Relaxed structures from a DFT study of interstitial H in amorphous Ga-Zn oxide (Ga:Zn = 1:1)

They can include metastable forms and reference structures, such as a clean host or a free molecule. Learned potentials proposed many of the starting structures, and made any amorphous part.

A periodic cell (Ga36HO90Zn36, charge +1), relaxed in r2SCAN:
163
Lattice="12.6973 0 0 0 12.6973 0 0 0 12.6973" pbc="T T T"
O 8.036 0.97 0.059
O 5.425 1.065 0.1
O 0.349 7.219 0.204
Zn 6.95 7.31 0.158
Zn 6.731 2.475 0.458
Ga 1.441 5.816 0.546
Zn 3.648 1.199 0.777
O 2.954 12.086 0.91
O 7.225 11.288 0.99
Zn 11.968 8.638 1.187
O 10.302 12.38 1.328
O 5.798 6.166 1.5
O 7.87 8.434 1.455
Ga 8.454 12.616 1.533
Ga 11.194 1.38 1.646
Zn 1.297 11.509 1.592
Zn 10.001 4.524 1.699
O 3.073 7.915 1.689
O 0.304 1.79 1.93
Zn 0.413 3.66 2.012
O 0.57 9.821 2.041
O 1.962 4.886 2.051
Ga 6.886 9.813 2.146
O 6.91 3.322 2.185
O 8.605 5.735 2.349
O 10.084 2.684 2.416
O 11.774 4.967 2.415
O 10.763 7.761 2.473
Ga 6.878 5.11 2.594
Ga 8.956 7.534 2.633
O 3.591 1.693 2.715
Zn 4.663 7.306 2.698
Ga 1.814 8.712 2.768
H 4.234 2.351 3.011
O 7.858 0.679 3.075
O 5.55 8.968 3.097
Ga 11.795 6.508 3.363
O 0.846 7.233 3.401
O 4.887 11.693 3.436
O 7.913 10.562 3.475
Ga 2.022 5.787 3.643
Zn 0.584 1.109 3.729
Ga 7.346 2.341 3.678
O 1.835 12.261 3.658
O 11.304 0.762 3.754
Ga 3.629 0.228 3.868
Zn 6.69 12.079 3.898
Ga 10.308 2.313 4.234
O 3.678 6.345 4.154
O 6.353 5.214 4.34
O 2.5 9.59 4.271
Zn 4.444 9.999 4.308
O 8.447 7.883 4.438
O 5.907 2.193 4.828
O 8.666 2.921 4.835
Zn 10.756 11.924 4.82
Ga 1.427 10.927 4.912
O 1.089 5.076 5.035
Ga 8.232 9.712 5.038
O 11.268 6.407 5.11
O 1.464 2.017 5.154
O 12.368 10.8 5.183
Zn 7.219 6.508 5.434
O 11.447 3.221 5.466
O 9.916 10.251 5.504
Zn 5.629 3.922 5.619
O 3.908 0.365 5.696
Ga 0.597 3.487 5.753
O 7.006 11.815 5.767
Zn 9.829 7.42 5.865
O 9.816 0.536 6
Ga 3.882 6.406 5.987
Zn 5.727 0.668 6.172
Zn 0.347 6.639 6.167
O 4.506 9.901 6.325
O 5.534 7.193 6.355
Zn 2.34 1.046 6.55
Zn 10.536 4.849 6.452
O 8.776 5.91 6.514
Ga 11.492 9.71 6.471
Zn 8.063 2.863 6.711
O 2.316 7.018 6.68
O 7.567 9.127 6.725
O 4.15 4.705 6.848
O 1.813 11.601 6.76
Ga 8.333 12.53 6.802
Zn 10.98 1.737 6.938
O 12.651 8.38 7.051
Ga 5.779 8.851 7.132
O 7.202 1.224 7.447
O 6.729 4.139 7.354
O 9.835 3.214 7.548
O 10.138 8.433 7.539
Ga 3.359 10.732 7.491
O 12.584 0.997 7.617
O 0.948 3.681 7.556
O 11.717 5.914 7.728
O 11.452 10.966 7.832
Ga 0.271 11.938 7.887
Ga 8.801 9.589 8.096
Zn 2.842 3.657 8.211
Zn 8.038 5.616 8.218
O 8.595 11.409 8.192
Ga 5.375 4.947 8.33
Ga 2.257 7.722 8.347
O 2.657 1.627 8.389
Ga 11.612 7.646 8.569
O 2.501 9.516 8.57
O 4.399 11.797 8.584
Zn 0.618 2.207 8.915
Zn 0.092 4.944 8.984
O 5.85 9.114 8.989
O 6.409 6.277 9.062
O 3.787 6.984 9.193
Zn 7.066 1.205 9.414
Ga 9.747 3.3 9.373
Ga 3.732 0.573 9.461
O 1.076 6.807 9.505
O 4.273 4.182 9.598
O 0.525 11.637 9.724
O 8.829 4.827 9.761
Zn 11.219 10.603 9.755
Zn 5.632 10.848 9.839
O 5.204 1.584 9.916
O 8.846 1.825 9.949
Ga 5.402 7.556 9.913
O 12.324 9.007 9.865
O 9.247 9.632 9.906
O 11.488 3.606 9.993
O 1.665 4.155 9.972
Zn 1.39 9.858 10.133
Zn 8.723 11.527 10.159
Zn 2.768 5.733 10.272
O 10.862 6.961 10.338
O 6.995 12.181 10.487
O 0.66 1.754 10.812
O 2.806 12.538 10.916
Ga 4.766 2.983 11.01
O 10.402 12.006 11.021
Ga 9.551 5.836 11.097
Zn 12.635 7.483 11.089
Ga 0.941 0.008 11.18
Zn 9.709 8.564 11.44
Ga 1.667 3.135 11.493
Zn 9.587 1.157 11.576
O 8.457 7.139 11.72
O 2.526 9.607 11.682
O 5.273 7.47 11.757
O 5.166 10.896 11.762
Ga 11.525 3.574 11.858
O 3.276 2.666 12.122
O 5.888 3.93 12.077
Ga 3.414 11.17 12.099
O 2.984 6.007 12.201
Ga 6.369 12.286 12.289
O 10.214 4.732 12.421
O 11.039 1.956 12.542
Zn 3.399 8.07 12.469
O 0.512 4.153 12.563
Zn 4.863 5.469 12.605
O 10.858 9.579 12.611
Ga 11.094 11.382 12.635
O 0.161 11.966 12.669

A periodic cell (Ga36HO90Zn36, charge +1), relaxed in r2SCAN:
163
Lattice="12.6973 0 0 0 12.6973 0 0 0 12.6973" pbc="T T T"
O 8.031 0.99 0.074
O 5.414 1.091 0.097
O 0.345 7.235 0.234
Zn 6.945 7.312 0.181
Zn 6.716 2.491 0.498
Ga 1.427 5.822 0.573
Zn 3.629 1.21 0.758
O 2.966 12.086 0.93
O 7.218 11.311 0.989
Zn 11.968 8.662 1.219
O 10.305 12.4 1.342
O 5.792 6.181 1.526
O 7.863 8.457 1.458
Ga 8.454 12.625 1.543
Ga 11.198 1.399 1.639
Zn 1.303 11.537 1.615
Zn 9.98 4.573 1.709
O 3.067 7.925 1.709
O 0.302 1.818 1.951
Zn 0.352 3.692 2.034
O 1.944 4.883 2.082
Ga 6.883 9.837 2.149
O 0.574 9.85 2.061
O 6.972 3.356 2.2
O 10.121 2.724 2.413
O 11.753 5.026 2.424
O 8.604 5.788 2.39
O 10.748 7.814 2.506
Ga 6.884 5.137 2.622
O 3.594 1.681 2.686
Zn 4.662 7.329 2.72
Ga 8.937 7.596 2.68
Ga 1.817 8.738 2.784
H 3.344 2.546 3.023
O 7.875 0.704 3.086
O 5.535 9.007 3.098
Ga 11.775 6.556 3.39
O 0.835 7.264 3.412
O 7.93 10.593 3.449
O 4.893 11.746 3.476
Ga 7.364 2.365 3.693
Ga 2.007 5.821 3.658
O 1.832 12.278 3.695
O 11.305 0.781 3.78
Zn 0.571 1.115 3.752
Ga 3.626 0.273 3.897
Zn 6.706 12.109 3.9
Ga 10.335 2.355 4.228
O 3.671 6.356 4.168
O 2.505 9.608 4.29
Zn 4.445 10.035 4.323
O 6.353 5.231 4.367
O 8.401 7.967 4.467
O 8.7 2.942 4.841
Zn 10.756 11.937 4.842
O 5.998 2.187 4.916
Ga 1.421 10.936 4.935
O 1.069 5.11 5.046
O 1.52 2.071 5.122
O 11.241 6.456 5.132
Ga 8.166 9.849 5.103
O 12.364 10.809 5.216
Zn 7.204 6.571 5.431
O 11.466 3.242 5.476
O 9.903 10.274 5.532
Zn 5.652 3.932 5.642
O 3.922 0.403 5.722
Ga 0.612 3.511 5.76
O 7.118 11.686 5.75
Zn 9.785 7.481 5.868
O 9.829 0.535 6.046
Ga 3.875 6.409 6.005
Zn 5.741 0.654 6.2
Zn 0.328 6.661 6.189
O 4.521 9.934 6.343
O 5.514 7.213 6.365
Zn 10.515 4.884 6.452
O 8.76 5.943 6.513
Ga 11.473 9.725 6.505
Zn 2.329 1.071 6.561
Zn 8.059 2.826 6.703
O 2.309 7.022 6.698
O 7.564 9.098 6.779
O 1.82 11.623 6.774
Ga 8.371 12.488 6.838
Zn 10.99 1.764 6.941
O 4.162 4.71 6.862
O 12.653 8.402 7.082
Ga 5.769 8.857 7.162
O 7.204 1.162 7.444
O 6.743 4.106 7.397
O 9.827 3.229 7.544
Ga 3.359 10.747 7.509
O 12.613 1.015 7.588
O 0.958 3.691 7.564
O 10.145 8.449 7.571
O 11.713 5.922 7.736
O 11.448 10.99 7.859
Ga 0.272 11.953 7.897
Zn 2.845 3.671 8.235
Zn 8.029 5.618 8.213
Ga 8.781 9.557 8.154
O 8.591 11.381 8.239
O 2.656 1.64 8.405
Ga 5.383 4.929 8.351
Ga 2.24 7.739 8.359
Ga 11.619 7.652 8.595
O 2.493 9.532 8.58
O 4.401 11.812 8.601
Zn 0.619 2.214 8.919
Zn 0.082 4.953 8.992
O 5.83 9.118 9.019
O 6.395 6.284 9.063
O 3.762 7.004 9.226
Zn 7.062 1.204 9.419
Ga 9.736 3.315 9.369
Ga 3.731 0.587 9.477
O 1.049 6.83 9.513
O 4.268 4.191 9.619
O 0.533 11.66 9.734
O 8.824 4.844 9.763
Zn 11.21 10.616 9.773
O 5.204 1.601 9.922
O 8.838 1.837 9.944
Ga 5.388 7.553 9.932
O 12.317 9.028 9.897
Zn 5.625 10.854 9.861
O 11.477 3.615 9.996
O 1.653 4.179 9.986
O 9.234 9.62 9.959
Zn 1.383 9.873 10.146
Zn 8.711 11.512 10.204
Zn 2.747 5.756 10.295
O 10.87 6.962 10.355
O 6.989 12.192 10.502
O 0.658 1.77 10.814
O 2.81 12.557 10.94
Ga 4.766 2.991 11.031
O 10.396 12.016 11.038
Ga 9.548 5.849 11.1
Zn 12.625 7.504 11.12
Ga 0.943 0.026 11.191
Ga 1.653 3.157 11.504
Zn 9.695 8.575 11.505
Zn 9.569 1.173 11.578
O 8.453 7.142 11.742
O 2.522 9.613 11.693
O 5.264 7.465 11.778
O 5.162 10.91 11.778
Ga 11.51 3.587 11.861
O 3.262 2.684 12.129
O 5.877 3.943 12.103
Ga 3.41 11.173 12.115
O 2.969 6.013 12.227
Ga 6.361 12.31 12.3
O 10.199 4.74 12.429
O 11.038 1.96 12.535
Zn 3.387 8.075 12.487
O 0.495 4.166 12.579
Zn 4.856 5.483 12.628
O 10.862 9.599 12.639
Ga 11.099 11.402 12.651
O 0.165 11.992 12.686

A periodic cell (Ga36HO90Zn36, charge +1), relaxed in HSE06:
163
Lattice="12.6973 0 0 0 12.6973 0 0 0 12.6973" pbc="T T T"
O 8.023 0.98 0.078
O 5.421 1.066 0.137
O 0.347 7.226 0.212
Zn 6.949 7.339 0.169
Zn 6.711 2.487 0.48
Ga 1.441 5.833 0.561
Zn 3.645 1.214 0.802
O 2.935 12.102 0.914
O 7.215 11.3 1.022
Zn 11.96 8.653 1.197
O 10.285 12.407 1.342
O 5.798 6.183 1.513
O 7.861 8.451 1.486
Ga 8.437 12.636 1.55
Zn 1.282 11.519 1.592
Ga 11.177 1.405 1.663
Zn 10.002 4.547 1.71
O 3.063 7.934 1.708
O 0.277 1.812 1.959
Zn 0.413 3.681 2.019
O 1.955 4.911 2.067
O 0.57 9.829 2.053
O 6.907 3.339 2.206
Ga 6.879 9.827 2.175
O 10.078 2.707 2.434
O 11.771 4.983 2.438
O 8.597 5.75 2.353
O 10.76 7.767 2.488
Ga 6.875 5.125 2.603
Ga 8.957 7.539 2.639
O 3.592 1.715 2.739
Zn 4.656 7.321 2.71
Ga 1.806 8.724 2.788
H 4.241 2.361 3.037
O 7.832 0.693 3.084
O 5.531 8.992 3.102
Ga 11.796 6.522 3.38
O 0.844 7.244 3.418
O 7.887 10.566 3.521
O 4.868 11.721 3.467
Zn 0.561 1.119 3.75
Ga 7.336 2.353 3.695
Ga 2.017 5.8 3.662
O 1.825 12.283 3.684
O 11.28 0.786 3.782
Ga 3.614 0.254 3.893
Zn 6.677 12.09 3.928
Ga 10.302 2.343 4.246
O 3.669 6.359 4.173
O 6.352 5.244 4.343
O 2.483 9.612 4.285
Zn 4.428 10.023 4.32
O 8.458 7.873 4.448
O 5.896 2.232 4.838
O 8.657 2.916 4.853
Ga 1.421 10.95 4.929
Zn 10.742 11.944 4.854
O 1.086 5.088 5.05
Ga 8.261 9.68 5.039
O 11.274 6.421 5.123
O 1.432 2.038 5.174
O 12.367 10.832 5.21
O 11.435 3.239 5.489
Zn 7.218 6.514 5.458
O 9.93 10.235 5.506
Zn 5.616 3.96 5.621
O 3.889 0.417 5.711
Ga 0.583 3.509 5.772
O 6.956 11.897 5.801
Zn 9.836 7.417 5.89
O 9.798 0.534 6.041
Ga 3.879 6.435 6.003
Zn 5.708 0.728 6.194
Zn 0.345 6.658 6.182
O 4.496 9.919 6.347
O 5.529 7.222 6.368
Zn 10.533 4.862 6.484
O 8.773 5.923 6.541
Ga 11.499 9.729 6.483
Zn 2.316 1.065 6.564
Zn 8.058 2.889 6.735
O 2.316 7.04 6.699
O 7.564 9.164 6.728
O 1.806 11.611 6.782
Ga 8.297 12.565 6.829
O 4.145 4.738 6.859
Zn 10.964 1.745 6.952
O 12.639 8.396 7.062
Ga 5.779 8.879 7.141
O 6.718 4.172 7.358
O 7.194 1.265 7.49
Ga 3.349 10.741 7.513
O 12.572 1.006 7.64
O 9.831 3.228 7.58
O 0.941 3.697 7.571
O 10.133 8.448 7.554
O 11.716 5.939 7.747
O 11.45 10.975 7.845
Ga 0.262 11.953 7.902
Ga 8.811 9.619 8.091
Zn 2.838 3.672 8.227
Zn 8.025 5.626 8.246
O 8.583 11.428 8.198
Ga 5.365 4.969 8.336
O 2.653 1.643 8.405
Ga 2.256 7.731 8.366
Ga 11.605 7.669 8.58
O 2.487 9.522 8.579
O 4.372 11.805 8.614
Zn 0.626 2.215 8.926
Zn 0.087 4.956 8.998
O 5.838 9.128 8.998
O 6.394 6.294 9.073
O 3.78 7 9.215
Ga 9.741 3.321 9.4
Ga 3.718 0.587 9.48
Zn 7.056 1.228 9.451
O 1.078 6.816 9.521
O 4.273 4.195 9.601
O 0.511 11.652 9.737
O 8.834 4.851 9.784
Zn 11.217 10.617 9.768
O 5.184 1.594 9.946
Ga 5.394 7.573 9.922
O 12.32 9.016 9.878
O 9.245 9.652 9.903
Zn 5.622 10.864 9.858
O 8.836 1.86 9.987
O 11.479 3.629 10.016
O 1.667 4.163 9.986
Zn 1.385 9.876 10.143
Zn 8.712 11.538 10.163
Zn 2.759 5.749 10.292
O 10.854 6.981 10.351
O 6.989 12.192 10.515
O 0.653 1.766 10.826
O 2.784 12.548 10.924
Ga 4.746 3.004 11.018
O 10.383 12.017 11.042
Ga 9.552 5.857 11.118
Zn 12.628 7.485 11.096
Ga 0.924 0.022 11.191
Zn 9.712 8.584 11.433
Ga 1.658 3.146 11.502
Zn 9.577 1.172 11.603
O 2.525 9.629 11.694
O 8.469 7.158 11.75
O 5.273 7.49 11.765
O 5.153 10.919 11.779
Ga 11.524 3.592 11.874
O 3.263 2.674 12.127
O 5.866 3.937 12.089
Ga 3.403 11.192 12.109
O 2.98 6.023 12.218
Ga 6.36 12.295 12.314
O 10.222 4.754 12.433
Zn 3.396 8.093 12.489
O 11.028 1.983 12.562
O 0.513 4.165 12.574
Zn 4.862 5.488 12.625
O 10.848 9.602 12.628
Ga 11.076 11.402 12.654
O 0.141 11.982 12.675

A periodic cell (Ga36HO90Zn36, charge +1), relaxed in r2SCAN:
163
Lattice="12.6973 0 0 0 12.6973 0 0 0 12.6973" pbc="T T T"
O 8.053 0.998 0.045
Zn 7.06 7.327 0.106
O 0.468 7.245 0.225
O 5.473 0.998 0.257
Zn 6.71 2.492 0.461
Zn 3.677 1.109 0.784
Ga 0.608 5.519 0.94
O 7.247 11.31 1.02
O 3.124 11.894 1.065
Zn 12.03 8.754 1.204
O 10.336 12.416 1.359
O 5.86 6.244 1.517
O 7.895 8.467 1.459
Ga 8.482 12.667 1.513
Ga 11.299 1.428 1.595
Zn 10.087 4.594 1.557
Zn 1.309 11.659 1.676
O 3.1 8.122 1.8
O 0.419 1.552 1.975
O 7.062 3.371 2.14
O 1.908 4.785 2.091
O 11.849 5.346 2.088
O 0.592 9.915 2.113
Zn 1.777 2.892 2.184
Ga 6.932 9.834 2.153
O 8.7 5.759 2.307
O 10.3 2.817 2.354
Ga 6.942 5.152 2.548
O 10.785 7.974 2.529
H 4.469 11.739 2.477
O 3.332 1.845 2.571
Zn 4.695 7.392 2.631
Ga 9.006 7.555 2.595
Ga 1.819 8.809 2.878
O 7.837 0.709 3.046
O 5.505 9.137 3.088
Ga 11.797 6.666 3.35
O 0.886 7.259 3.399
O 4.727 11.933 3.409
O 7.878 10.597 3.541
Ga 2.05 5.79 3.622
Ga 7.346 2.386 3.65
O 1.801 12.305 3.73
O 11.197 0.799 3.818
Ga 3.433 0.637 3.917
Zn 0.41 1.005 3.887
Zn 6.706 12.138 3.927
O 3.704 6.374 4.1
Ga 10.351 2.449 4.161
O 6.417 5.207 4.298
O 8.473 7.847 4.406
O 2.494 9.651 4.395
Zn 4.42 10.029 4.385
O 5.956 2.213 4.837
O 8.703 2.928 4.792
Zn 10.665 11.944 4.865
Ga 8.276 9.63 5.011
Ga 1.433 11.001 5.008
O 1.495 2.029 5.112
O 1.15 5.108 5.056
O 11.299 6.404 5.067
O 12.369 10.948 5.298
Zn 7.24 6.489 5.425
O 11.493 3.247 5.45
O 9.95 10.197 5.457
Zn 5.606 3.957 5.552
O 3.851 0.534 5.693
Ga 0.644 3.516 5.742
O 6.834 11.902 5.791
Ga 3.893 6.431 5.936
Zn 9.872 7.411 5.863
O 9.723 0.455 6.104
Zn 0.393 6.671 6.146
Zn 5.662 0.782 6.221
O 5.539 7.255 6.252
Zn 10.566 4.839 6.449
O 4.527 9.981 6.356
O 8.825 5.896 6.467
Ga 11.485 9.748 6.491
O 2.352 7.091 6.65
Zn 2.272 1.09 6.656
Zn 8.04 2.832 6.66
O 7.581 9.126 6.692
O 4.165 4.738 6.785
O 1.836 11.642 6.835
Zn 10.94 1.7 6.876
Ga 8.204 12.501 6.861
O 12.643 8.409 7.014
Ga 5.792 8.866 7.109
O 6.743 4.144 7.287
O 7.149 1.247 7.503
O 9.821 3.198 7.486
O 0.995 3.656 7.547
O 10.139 8.417 7.55
O 12.59 1.018 7.561
Ga 3.37 10.754 7.559
O 11.775 5.917 7.681
O 11.417 10.978 7.878
Ga 0.238 11.959 7.901
Ga 8.776 9.534 8.121
Zn 8.072 5.569 8.158
O 8.484 11.34 8.218
Zn 2.855 3.626 8.286
Ga 5.384 4.969 8.26
Ga 2.347 7.716 8.35
O 2.641 1.603 8.495
Ga 11.654 7.65 8.55
O 2.531 9.512 8.609
O 4.393 11.818 8.654
Zn 0.493 2.239 8.939
Zn 0.175 4.986 8.939
O 6.458 6.31 8.904
O 5.878 9.116 8.959
O 3.859 6.937 9.148
Ga 9.746 3.266 9.309
Zn 7.035 1.205 9.465
O 4.336 4.157 9.542
O 1.115 6.848 9.478
Ga 3.717 0.562 9.586
O 8.887 4.824 9.71
O 0.534 11.679 9.731
Zn 11.215 10.596 9.79
O 8.841 1.812 9.917
O 11.532 3.473 9.86
Ga 5.478 7.526 9.88
O 12.314 9.005 9.869
O 9.235 9.577 9.931
Zn 5.634 10.819 9.859
O 5.201 1.554 10.046
O 1.713 4.227 9.956
Zn 1.366 9.878 10.125
Zn 8.702 11.466 10.181
O 10.976 6.883 10.292
Zn 2.816 5.814 10.367
O 6.995 12.161 10.523
O 0.713 1.794 10.831
Ga 4.784 3.053 11.019
O 10.388 11.979 11.024
Ga 9.653 5.79 11.051
Zn 12.692 7.457 11.082
O 2.821 12.481 11.053
Ga 0.965 0.038 11.197
Zn 9.556 1.127 11.54
Ga 1.738 3.215 11.472
Zn 9.809 8.559 11.46
Ga 11.574 3.389 11.733
O 5.536 7.34 11.662
O 2.378 9.543 11.732
O 5.156 10.856 11.773
O 8.713 7.079 11.888
O 3.296 2.622 12.114
O 5.891 3.962 12.112
O 3.001 5.981 12.243
Ga 3.397 11.004 12.178
O 10.289 4.589 12.293
Ga 6.35 12.251 12.304
O 11.084 1.815 12.475
O 0.447 4.049 12.501
Zn 4.878 5.606 12.572
O 10.934 9.627 12.595
Zn 2.602 7.837 12.667
Ga 11.129 11.439 12.652
O 0.209 11.985 12.69

A periodic cell (Ga36HO90Zn36, charge +1), relaxed in HSE06:
163
Lattice="12.6973 0 0 0 12.6973 0 0 0 12.6973" pbc="T T T"
O 8.051 0.992 0.045
Zn 7.075 7.331 0.102
O 0.466 7.237 0.222
O 5.479 0.989 0.259
Zn 6.705 2.491 0.463
Zn 3.687 1.107 0.785
Ga 0.601 5.518 0.944
O 7.246 11.309 1.03
O 3.122 11.891 1.059
Zn 12.018 8.756 1.207
O 10.333 12.432 1.352
O 5.865 6.243 1.515
O 7.894 8.468 1.47
Ga 8.479 12.669 1.51
Ga 11.299 1.442 1.594
Zn 10.088 4.599 1.558
Zn 1.312 11.636 1.662
O 3.09 8.123 1.815
O 0.407 1.579 1.983
O 7.061 3.371 2.144
O 1.895 4.793 2.098
O 11.847 5.356 2.089
O 0.593 9.903 2.117
Zn 1.787 2.898 2.198
Ga 6.933 9.832 2.16
O 8.695 5.763 2.302
O 10.307 2.822 2.361
Ga 6.942 5.152 2.543
O 10.781 7.964 2.533
H 4.468 11.737 2.477
O 3.332 1.839 2.573
Zn 4.692 7.389 2.628
Ga 9.005 7.553 2.596
Ga 1.811 8.801 2.891
O 7.829 0.71 3.036
O 5.5 9.141 3.079
Ga 11.797 6.666 3.355
O 0.883 7.256 3.413
O 4.725 11.93 3.404
Ga 7.351 2.384 3.648
Ga 2.046 5.789 3.63
O 7.868 10.586 3.555
O 1.797 12.305 3.734
O 11.194 0.801 3.824
Ga 3.43 0.626 3.91
Zn 0.408 1.006 3.879
Zn 6.712 12.136 3.926
O 3.697 6.369 4.105
Ga 10.356 2.449 4.162
O 6.423 5.218 4.288
O 8.48 7.843 4.407
O 2.486 9.658 4.396
Zn 4.415 10.027 4.383
O 5.968 2.225 4.837
O 8.708 2.911 4.789
Zn 10.668 11.943 4.875
Ga 8.293 9.618 5.01
Ga 1.433 11.007 5.01
O 1.476 2.033 5.117
O 1.146 5.1 5.056
O 11.3 6.404 5.066
O 12.374 10.948 5.301
Zn 7.243 6.488 5.426
O 11.488 3.245 5.457
Zn 5.605 3.97 5.537
O 9.964 10.178 5.452
O 3.849 0.555 5.679
Ga 0.636 3.516 5.75
O 6.827 11.928 5.79
Ga 3.897 6.438 5.936
Zn 9.876 7.402 5.87
O 9.719 0.445 6.111
Zn 0.391 6.671 6.145
Zn 5.663 0.799 6.212
O 5.538 7.269 6.246
O 4.528 9.982 6.36
Zn 10.563 4.837 6.458
O 8.824 5.896 6.477
Ga 11.496 9.749 6.49
Zn 2.272 1.089 6.647
Zn 8.042 2.832 6.66
O 2.357 7.088 6.653
O 7.585 9.142 6.691
O 4.172 4.748 6.775
O 1.837 11.639 6.836
Zn 10.932 1.695 6.878
Ga 8.195 12.509 6.863
O 12.637 8.406 7.012
Ga 5.798 8.872 7.106
O 6.742 4.143 7.279
O 7.152 1.25 7.512
O 9.819 3.194 7.5
O 0.995 3.652 7.55
O 10.143 8.419 7.55
O 12.58 1.012 7.575
Ga 3.368 10.744 7.562
O 11.776 5.923 7.684
O 11.431 10.973 7.875
Ga 0.243 11.96 7.904
Ga 8.793 9.547 8.107
Ga 5.382 4.959 8.248
Zn 8.063 5.557 8.166
O 8.494 11.345 8.209
Zn 2.854 3.613 8.298
Ga 2.349 7.708 8.349
O 2.645 1.594 8.489
Ga 11.654 7.654 8.547
O 2.519 9.504 8.596
O 4.376 11.804 8.666
Zn 0.492 2.236 8.94
Zn 0.179 4.985 8.934
O 6.444 6.304 8.887
O 5.87 9.11 8.954
O 3.853 6.941 9.155
Ga 9.745 3.268 9.318
Zn 7.035 1.205 9.473
O 4.344 4.145 9.529
O 1.12 6.842 9.477
Ga 3.714 0.555 9.586
O 8.899 4.83 9.715
O 0.534 11.676 9.731
Zn 11.223 10.598 9.785
O 8.838 1.827 9.935
O 11.53 3.473 9.867
Ga 5.478 7.518 9.868
O 12.316 8.999 9.87
O 9.24 9.584 9.916
Zn 5.63 10.813 9.865
O 5.192 1.548 10.047
O 1.72 4.22 9.957
Zn 1.37 9.874 10.121
Zn 8.703 11.465 10.171
O 10.976 6.886 10.287
Zn 2.808 5.817 10.37
O 6.997 12.154 10.529
O 0.716 1.787 10.831
Ga 4.775 3.048 11.012
O 10.384 11.978 11.027
O 2.815 12.475 11.047
Ga 9.658 5.797 11.053
Zn 12.691 7.446 11.075
Ga 0.964 0.033 11.195
Zn 9.815 8.568 11.444
Zn 9.559 1.128 11.549
Ga 1.732 3.208 11.468
O 5.563 7.336 11.645
Ga 11.575 3.401 11.735
O 2.381 9.548 11.732
O 5.154 10.86 11.776
O 8.73 7.085 11.892
O 3.29 2.619 12.104
O 5.884 3.95 12.101
O 3.019 5.995 12.237
Ga 3.398 11.006 12.174
O 10.296 4.599 12.292
Ga 6.354 12.245 12.308
O 11.083 1.833 12.479
O 0.45 4.06 12.489
Zn 4.894 5.612 12.562
O 10.93 9.638 12.598
Zn 2.598 7.841 12.683
Ga 11.125 11.447 12.653
O 0.202 11.991 12.686
